Relaxed crystal structures

Pd2AgH (P-3m1), relaxed in PBEsol:
{"group": "P-3m1", "cell": {"a": 2.833, "c": 6.891}, "sites": [["Ag", "1a", 0, 0, 0], ["Pd", "2d", "1/3", "2/3", 0.3317], ["H", "1b", 0, 0, 0.5]]}
